Relaxed point defects in PaGe (P63/mmc)

Each is one defect in a periodic cell, named by the atoms that it adds and removes. Nearby atoms may have rearranged, and its site needn't be the most stable one. Unless it was free, the lattice is the bulk crystal's, which may come from another functional.

One Pa vacancy (Ge32Pa31, net moment 0.1 μB), relaxed in r2SCAN:
63
Lattice="8.2548 -7.1552 0 0 -14.3104 0 0 -28.6208 -13.8279" pbc="T T T"
Ge 4.126 -42.929 -13.821
Ge 6.174 -39.344 -13.824
Ge 0 -35.787 -13.818
Ge 4.129 -35.774 -13.821
Ge 2.081 -32.188 -13.824
Pa 6.203 -44.171 -12.12
Pa 4.085 -40.537 -12.115
Pa 2.052 -37.016 -12.12
Pa 6.223 -36.936 -12.119
Pa 0 -33.384 -12.132
Pa 4.17 -33.382 -12.115
Pa 2.032 -29.781 -12.119
Ge 4.138 -38.157 -10.376
Ge 2.064 -34.584 -10.397
Ge 0 -31.004 -10.364
Ge 4.117 -31.002 -10.376
Ge 6.191 -27.429 -10.397
Ge 6.083 -34.652 -10.311
Ge 2.172 -27.497 -10.311
Ge 0 -23.727 -10.311
Pa 0 -26.237 -8.853
Pa 6.188 -36.994 -8.591
Pa 4.104 -33.386 -8.603
Pa 2.067 -29.839 -8.591
Pa 6.17 -29.796 -8.607
Pa 4.151 -26.231 -8.603
Pa 2.084 -22.641 -8.607
Pa 0 -19.084 -8.62
Ge 6.256 -32.235 -6.972
Ge 0 -28.538 -6.965
Ge 1.999 -25.079 -6.972
Ge 4.122 -28.616 -6.896
Ge 6.204 -25.053 -6.893
Ge 0 -21.463 -6.913
Ge 4.132 -21.461 -6.896
Ge 2.051 -17.897 -6.893
Pa 6.194 -27.428 -5.205
Pa 4.096 -23.871 -5.235
Pa 0 -23.85 -5.229
Pa 2.061 -20.273 -5.205
Pa 6.194 -20.264 -5.219
Pa 0 -16.65 -5.227
Pa 4.159 -16.716 -5.235
Pa 2.061 -13.109 -5.219
Ge 2.041 -22.659 -3.456
Ge 6.176 -22.641 -3.471
Ge 0 -19.071 -3.467
Ge 4.135 -19.097 -3.45
Ge 2.078 -15.486 -3.471
Ge 6.213 -15.503 -3.456
Ge 0 -11.918 -3.457
Ge 4.12 -11.942 -3.45
Pa 6.205 -20.263 -1.688
Pa 0 -16.71 -1.729
Pa 4.117 -16.681 -1.736
Pa 2.05 -13.108 -1.688
Pa 6.195 -13.116 -1.699
Pa 0 -9.552 -1.682
Pa 4.137 -9.526 -1.736
Pa 2.06 -5.961 -1.699
Ge 6.155 -17.873 -0.043
Ge 0 -14.344 -0.044
Ge 2.1 -10.718 -0.043

One Ge vacancy (Ge31Pa32), relaxed in r2SCAN:
63
Lattice="8.2548 -7.1552 0 0 -14.3104 0 0 -28.6208 -13.8279" pbc="T T T"
Pa 6.178 -44.115 -12.145
Pa 4.12 -40.536 -12.134
Pa 2.077 -36.96 -12.145
Pa 6.203 -36.956 -12.131
Pa 0 -33.408 -12.137
Pa 4.135 -33.381 -12.134
Pa 2.052 -29.8 -12.131
Pa 0 -26.214 -12.15
Ge 4.133 -38.148 -10.371
Ge 2.074 -34.582 -10.371
Ge 6.197 -34.569 -10.371
Ge 0 -31.024 -10.371
Ge 4.122 -30.993 -10.371
Ge 2.057 -27.413 -10.371
Ge 6.181 -27.426 -10.371
Ge 0 -23.818 -10.371
Pa 6.203 -36.956 -8.611
Pa 4.135 -33.381 -8.608
Pa 2.052 -29.8 -8.611
Pa 6.178 -29.804 -8.597
Pa 0 -26.214 -8.592
Pa 4.12 -26.226 -8.608
Pa 2.077 -22.649 -8.597
Pa 0 -19.098 -8.605
Ge 6.18 -32.181 -6.898
Ge 4.095 -28.598 -6.892
Ge 2.075 -25.026 -6.898
Ge 6.196 -25.035 -6.912
Ge 0 -21.487 -6.886
Ge 4.16 -21.443 -6.892
Ge 2.059 -17.88 -6.912
Ge 0 -14.302 -6.904
Pa 6.183 -27.42 -5.213
Pa 0 -23.87 -5.198
Pa 4.135 -23.838 -5.208
Pa 2.072 -20.265 -5.213
Pa 6.221 -20.244 -5.198
Pa 0 -16.68 -5.21
Pa 4.12 -16.682 -5.208
Pa 2.033 -13.088 -5.198
Ge 2.046 -22.663 -3.457
Ge 6.195 -22.617 -3.457
Ge 0 -19.074 -3.457
Ge 4.152 -19.08 -3.457
Ge 2.06 -15.462 -3.457
Ge 6.209 -15.507 -3.457
Ge 4.103 -11.925 -3.457
Pa 6.221 -20.244 -1.716
Pa 0 -16.68 -1.704
Pa 4.12 -16.682 -1.706
Pa 2.033 -13.088 -1.716
Pa 6.183 -13.109 -1.701
Pa 0 -9.56 -1.716
Pa 4.135 -9.527 -1.706
Pa 2.072 -5.954 -1.701
Ge 6.18 -17.871 -0.016
Ge 0 -14.302 -0.01
Ge 4.095 -14.288 -0.022
Ge 2.075 -10.716 -0.016
Ge 6.196 -10.725 -0.002
Ge 0 -7.177 -0.028
Ge 4.16 -7.132 -0.022
Ge 2.059 -3.57 -0.002
